Relaxed structures from a DFT study of (CH3)3CN adsorbed on Mo(110) precovered with 10.7 O per nm²

They can include metastable forms and reference structures, such as a clean host or a free molecule. Learned potentials proposed many of the starting structures, and made any amorphous part.

A slab (C4H9Mo64NO12), relaxed in rev-vdW-DF2 with the first 32 atoms held:
90
Lattice="10.9074 0 0 -3.6358 10.2836 0 0 0 25" pbc="T T F"
Mo 0 0 6
Mo 2.727 0 6
Mo 5.454 0 6
Mo 8.181 0 6
Mo -0.909 2.571 6
Mo 1.818 2.571 6
Mo 4.545 2.571 6
Mo 7.272 2.571 6
Mo -1.818 5.142 6
Mo 0.909 5.142 6
Mo 3.636 5.142 6
Mo 6.363 5.142 6
Mo -2.727 7.713 6
Mo 0 7.713 6
Mo 2.727 7.713 6
Mo 5.454 7.713 6
Mo 0.909 1.285 8.226
Mo 3.636 1.285 8.226
Mo 6.363 1.285 8.226
Mo 9.089 1.285 8.226
Mo 0 3.856 8.226
Mo 2.727 3.856 8.226
Mo 5.454 3.856 8.226
Mo 8.181 3.856 8.226
Mo -0.909 6.427 8.226
Mo 1.818 6.427 8.226
Mo 4.545 6.427 8.226
Mo 7.272 6.427 8.226
Mo -1.818 8.998 8.226
Mo 0.909 8.998 8.226
Mo 3.636 8.998 8.226
Mo 6.363 8.998 8.226
Mo 1.841 2.564 10.447
Mo 5.45 7.701 10.437
Mo 5.424 0 10.495
Mo 4.577 2.546 10.476
Mo 7.319 2.54 10.511
Mo -0.853 2.567 10.451
Mo -1.728 5.142 10.452
Mo 0.989 5.142 10.475
Mo 3.699 5.13 10.463
Mo 6.437 5.146 10.463
Mo -2.718 7.719 10.463
Mo 0.029 7.719 10.474
Mo 2.73 7.707 10.451
Mo -0.969 10.282 10.457
Mo 4.521 10.276 10.49
Mo 7.214 10.28 10.46
Mo -1.894 8.967 12.635
Mo 0.565 1.139 12.716
Mo 3.276 1.243 12.683
Mo 0.376 3.833 12.664
Mo 3.116 3.887 12.678
Mo 5.845 3.877 12.667
Mo 8.609 3.853 12.682
Mo 7.391 6.338 12.65
Mo -0.798 6.394 12.724
Mo 1.948 6.368 12.732
Mo 4.676 6.388 12.717
Mo 3.58 8.868 12.668
Mo 6.337 8.879 12.732
Mo 0.806 8.957 12.676
Mo 8.673 1.229 12.799
Mo 5.925 1.253 12.87
O 1.846 2.526 13.667
O 4.559 2.51 13.709
O 9.98 2.517 13.696
O 7.236 2.726 13.74
O 7.307 0.217 13.856
O 0.552 5.445 13.914
O 3.303 5.446 13.93
O 6.044 5.484 13.904
O 8.715 5.477 13.901
O 4.957 8.035 13.932
O -0.595 8.08 13.889
O 2.119 8.061 13.885
N -3.239 9.794 14.035
C -3.221 9.733 15.535
H -2.327 7.737 15.621
H 6.786 7.742 15.647
H -1.051 9.957 15.629
H 5.52 9.95 15.719
H 1.683 1.222 15.75
H 10.057 1.219 15.78
C 1.682 0.159 16.032
C 7.691 8.267 15.989
C 10.074 0.159 16.074
H 1.733 0.098 17.129
H 7.705 8.227 17.088
H 10.072 0.114 17.173

A slab (C4H9Mo64NO12), relaxed in rev-vdW-DF2 with the first 32 atoms held:
90
Lattice="10.9074 0 0 -3.6358 10.2836 0 0 0 25" pbc="T T F"
Mo 0 0 6
Mo 2.727 0 6
Mo 5.454 0 6
Mo 8.181 0 6
Mo -0.909 2.571 6
Mo 1.818 2.571 6
Mo 4.545 2.571 6
Mo 7.272 2.571 6
Mo -1.818 5.142 6
Mo 0.909 5.142 6
Mo 3.636 5.142 6
Mo 6.363 5.142 6
Mo -2.727 7.713 6
Mo 0 7.713 6
Mo 2.727 7.713 6
Mo 5.454 7.713 6
Mo 0.909 1.285 8.226
Mo 3.636 1.285 8.226
Mo 6.363 1.285 8.226
Mo 9.089 1.285 8.226
Mo 0 3.856 8.226
Mo 2.727 3.856 8.226
Mo 5.454 3.856 8.226
Mo 8.181 3.856 8.226
Mo -0.909 6.427 8.226
Mo 1.818 6.427 8.226
Mo 4.545 6.427 8.226
Mo 7.272 6.427 8.226
Mo -1.818 8.998 8.226
Mo 0.909 8.998 8.226
Mo 3.636 8.998 8.226
Mo 6.363 8.998 8.226
Mo 1.805 2.561 10.431
Mo 3.621 5.15 10.443
Mo 5.454 7.764 10.434
Mo 5.4 0.034 10.482
Mo 10.89 0.013 10.472
Mo 8.143 0.052 10.479
Mo 4.483 2.605 10.471
Mo 7.208 2.621 10.507
Mo 9.983 2.594 10.486
Mo 0.921 5.14 10.477
Mo 6.33 5.184 10.484
Mo 9.076 5.159 10.479
Mo -2.722 7.71 10.475
Mo -0.011 7.712 10.465
Mo 2.709 7.724 10.477
Mo -0.923 10.254 10.452
Mo 1.899 6.368 12.602
Mo 3.573 9.208 12.638
Mo 3.404 1.147 12.675
Mo 0.796 1.221 12.652
Mo 8.938 1.374 12.738
Mo 6.13 1.511 12.726
Mo 2.684 3.694 12.711
Mo -0.046 3.771 12.658
Mo 8.061 3.938 12.735
Mo 5.318 4.206 12.724
Mo -0.888 6.37 12.749
Mo 7.227 6.545 12.731
Mo 4.543 6.736 12.675
Mo 0.906 8.93 12.743
Mo -1.902 8.958 12.719
Mo 6.284 9.091 12.724
O 4.498 2.547 13.709
N 3.5 5.312 13.83
O 2.237 10.041 13.849
O -0.461 2.19 13.876
O 7.591 2.302 13.909
O -1.314 4.721 13.885
O 6.785 4.905 13.927
O 0.602 7.244 13.876
O -2.214 7.327 13.93
O -0.473 9.877 13.911
O -3.183 9.952 13.913
O 4.937 10.014 13.904
O 5.898 7.481 13.964
H 2.296 3.347 15.25
H 1.217 4.793 15.309
C 3.362 5.274 15.355
H 2.184 7.124 15.482
H 4.861 3.703 15.704
C 2.164 4.366 15.673
H 3.957 7.352 15.656
H 5.489 5.373 15.84
C 3.109 6.69 15.884
C 4.624 4.726 16.029
H 2.065 4.224 16.76
H 3.007 6.648 16.979
H 4.45 4.7 17.115

A slab (C4H9Mo64NO12), relaxed in rev-vdW-DF2 with the first 32 atoms held:
90
Lattice="10.9074 0 0 -3.6358 10.2836 0 0 0 25" pbc="T T F"
Mo 0 0 6
Mo 2.727 0 6
Mo 5.454 0 6
Mo 8.181 0 6
Mo -0.909 2.571 6
Mo 1.818 2.571 6
Mo 4.545 2.571 6
Mo 7.272 2.571 6
Mo -1.818 5.142 6
Mo 0.909 5.142 6
Mo 3.636 5.142 6
Mo 6.363 5.142 6
Mo -2.727 7.713 6
Mo 0 7.713 6
Mo 2.727 7.713 6
Mo 5.454 7.713 6
Mo 0.909 1.285 8.226
Mo 3.636 1.285 8.226
Mo 6.363 1.285 8.226
Mo 9.089 1.285 8.226
Mo 0 3.856 8.226
Mo 2.727 3.856 8.226
Mo 5.454 3.856 8.226
Mo 8.181 3.856 8.226
Mo -0.909 6.427 8.226
Mo 1.818 6.427 8.226
Mo 4.545 6.427 8.226
Mo 7.272 6.427 8.226
Mo -1.818 8.998 8.226
Mo 0.909 8.998 8.226
Mo 3.636 8.998 8.226
Mo 6.363 8.998 8.226
Mo 1.837 2.586 10.42
Mo 5.446 7.689 10.436
Mo -3.624 10.264 10.428
Mo -0.861 2.534 10.508
Mo 7.332 2.529 10.503
Mo 4.575 2.559 10.451
Mo -1.774 5.114 10.487
Mo 0.933 5.131 10.495
Mo 3.648 5.137 10.453
Mo 6.384 5.124 10.482
Mo -2.707 7.699 10.459
Mo 0.027 7.697 10.467
Mo 2.728 7.71 10.488
Mo -0.897 10.275 10.471
Mo 1.847 10.262 10.466
Mo 4.577 10.26 10.503
Mo 3.723 1.286 12.557
Mo -1.841 8.986 12.59
Mo 1.057 1.254 12.69
Mo 6.432 1.263 12.749
Mo 0.144 3.804 12.742
Mo 2.884 3.826 12.693
Mo 5.57 3.82 12.661
Mo 8.337 3.754 12.733
Mo 7.319 6.305 12.65
Mo -0.888 6.409 12.744
Mo 1.894 6.388 12.734
Mo 4.602 6.372 12.709
Mo 6.419 8.829 12.678
Mo 3.695 8.931 12.734
Mo 0.898 8.982 12.74
Mo 9.27 1.12 12.798
O 7.769 0.312 13.909
O 4.911 0.413 13.866
O 1.589 2.797 13.895
O 9.644 2.817 13.902
O 6.839 2.9 13.893
O 3.229 5.413 13.911
O 5.937 5.422 13.866
O 0.465 5.456 13.9
O 8.615 5.456 13.893
O 2.23 8.049 13.905
O 5.044 7.99 13.922
O -0.581 8.097 13.887
N -3.411 10.098 13.957
H -2.494 7.944 15.452
C -3.282 9.989 15.478
H -1.093 10.08 15.45
H 6.625 8.04 15.613
H 1.743 1.384 15.707
H 9.134 0.032 15.866
C 1.692 0.309 15.923
H 10.117 1.529 15.867
C 7.578 8.511 15.889
C 10.106 0.464 16.139
H 1.794 0.18 17.011
H 7.674 8.447 16.983
H 10.215 0.391 17.232

A slab (C4H9Mo64NO12), relaxed in rev-vdW-DF2 with the first 32 atoms held:
90
Lattice="10.9074 0 0 -3.6358 10.2836 0 0 0 25" pbc="T T F"
Mo 0 0 6
Mo 2.727 0 6
Mo 5.454 0 6
Mo 8.181 0 6
Mo -0.909 2.571 6
Mo 1.818 2.571 6
Mo 4.545 2.571 6
Mo 7.272 2.571 6
Mo -1.818 5.142 6
Mo 0.909 5.142 6
Mo 3.636 5.142 6
Mo 6.363 5.142 6
Mo -2.727 7.713 6
Mo 0 7.713 6
Mo 2.727 7.713 6
Mo 5.454 7.713 6
Mo 0.909 1.285 8.226
Mo 3.636 1.285 8.226
Mo 6.363 1.285 8.226
Mo 9.089 1.285 8.226
Mo 0 3.856 8.226
Mo 2.727 3.856 8.226
Mo 5.454 3.856 8.226
Mo 8.181 3.856 8.226
Mo -0.909 6.427 8.226
Mo 1.818 6.427 8.226
Mo 4.545 6.427 8.226
Mo 7.272 6.427 8.226
Mo -1.818 8.998 8.226
Mo 0.909 8.998 8.226
Mo 3.636 8.998 8.226
Mo 6.363 8.998 8.226
Mo -1.74 5.139 10.448
Mo 3.705 5.137 10.444
Mo 0.018 7.712 10.436
Mo 2.731 7.702 10.431
Mo 5.453 7.7 10.43
Mo 2.683 0 10.507
Mo 5.421 0.004 10.508
Mo 4.586 2.541 10.502
Mo 7.313 2.537 10.507
Mo -0.862 2.564 10.452
Mo 1.846 2.565 10.462
Mo 0.982 5.145 10.478
Mo 6.439 5.152 10.451
Mo -2.715 7.724 10.464
Mo 4.516 10.261 10.492
Mo 7.222 10.279 10.461
Mo 3.109 3.878 12.645
Mo 7.373 6.345 12.644
Mo 3.581 8.902 12.64
Mo -1.911 8.966 12.648
Mo 0.566 1.139 12.719
Mo 0.338 3.823 12.669
Mo 5.829 3.9 12.653
Mo 8.587 3.863 12.681
Mo -0.817 6.405 12.71
Mo 1.913 6.368 12.672
Mo 4.614 6.415 12.715
Mo 0.887 8.869 12.673
Mo 6.341 8.874 12.724
Mo 8.632 1.229 12.796
Mo 3.196 1.271 12.812
Mo 5.896 1.291 12.965
O 1.805 2.541 13.697
O 9.954 2.495 13.687
O 4.511 2.696 13.737
O 7.201 2.714 13.744
O 4.505 0.172 13.907
O 7.301 0.195 13.876
O 0.561 5.468 13.881
O 3.233 5.482 13.903
O 6.004 5.521 13.894
O 8.692 5.491 13.9
O -0.584 8.072 13.878
O 4.909 8.068 13.915
N -3.266 9.791 14.036
C -3.26 9.718 15.537
H -2.363 7.723 15.615
H 6.751 7.721 15.621
H -1.089 9.932 15.668
H 5.479 9.931 15.711
H 1.65 1.199 15.776
H 10.015 1.2 15.781
C 7.649 8.247 15.977
C 1.639 0.134 16.054
C 10.031 0.139 16.072
H 7.651 8.198 17.077
H 1.666 0.073 17.152
H 10.025 0.091 17.172

A slab (Mo64O12), relaxed in rev-vdW-DF2 with the first 32 atoms held:
76
Lattice="10.9074 0 0 -3.6358 10.2836 0 0 0 25" pbc="T T F"
Mo 0 0 6
Mo 2.727 0 6
Mo 5.454 0 6
Mo 8.181 0 6
Mo -0.909 2.571 6
Mo 1.818 2.571 6
Mo 4.545 2.571 6
Mo 7.272 2.571 6
Mo -1.818 5.142 6
Mo 0.909 5.142 6
Mo 3.636 5.142 6
Mo 6.363 5.142 6
Mo -2.727 7.713 6
Mo 0 7.713 6
Mo 2.727 7.713 6
Mo 5.454 7.713 6
Mo 0.909 1.285 8.226
Mo 3.636 1.285 8.226
Mo 6.363 1.285 8.226
Mo 9.089 1.285 8.226
Mo 0 3.856 8.226
Mo 2.727 3.856 8.226
Mo 5.454 3.856 8.226
Mo 8.181 3.856 8.226
Mo -0.909 6.427 8.226
Mo 1.818 6.427 8.226
Mo 4.545 6.427 8.226
Mo 7.272 6.427 8.226
Mo -1.818 8.998 8.226
Mo 0.909 8.998 8.226
Mo 3.636 8.998 8.226
Mo 6.363 8.998 8.226
Mo 1.825 2.558 10.445
Mo 7.278 10.258 10.407
Mo -0.873 2.54 10.483
Mo 7.318 2.54 10.495
Mo 4.564 2.556 10.46
Mo -1.766 5.112 10.494
Mo 0.937 5.123 10.495
Mo 3.651 5.143 10.459
Mo 6.388 5.132 10.485
Mo -2.695 7.695 10.456
Mo 0.037 7.69 10.47
Mo 2.733 7.714 10.488
Mo 5.467 7.709 10.466
Mo -0.895 10.268 10.469
Mo 1.841 10.264 10.472
Mo 4.559 10.269 10.478
Mo 3.692 1.292 12.575
Mo 6.442 8.877 12.641
Mo -1.833 8.966 12.583
Mo 9.229 1.124 12.703
Mo 0.988 1.185 12.654
Mo 6.392 1.271 12.748
Mo 5.579 3.835 12.658
Mo 8.352 3.759 12.732
Mo 2.907 3.857 12.7
Mo 7.336 6.313 12.665
Mo 1.902 6.393 12.736
Mo 4.614 6.385 12.723
Mo 3.689 8.938 12.736
Mo 0.169 3.792 12.757
Mo -0.874 6.385 12.753
Mo 0.91 9.002 12.752
O 1.703 2.636 13.826
O 7.782 0.315 13.876
O 4.896 0.421 13.889
O 9.685 2.773 13.867
O 6.845 2.904 13.879
O 0.486 5.431 13.905
O 3.241 5.426 13.923
O 5.948 5.43 13.873
O 8.627 5.445 13.902
O 5.109 8.03 13.885
O -0.586 8.096 13.866
O 2.24 8.055 13.909
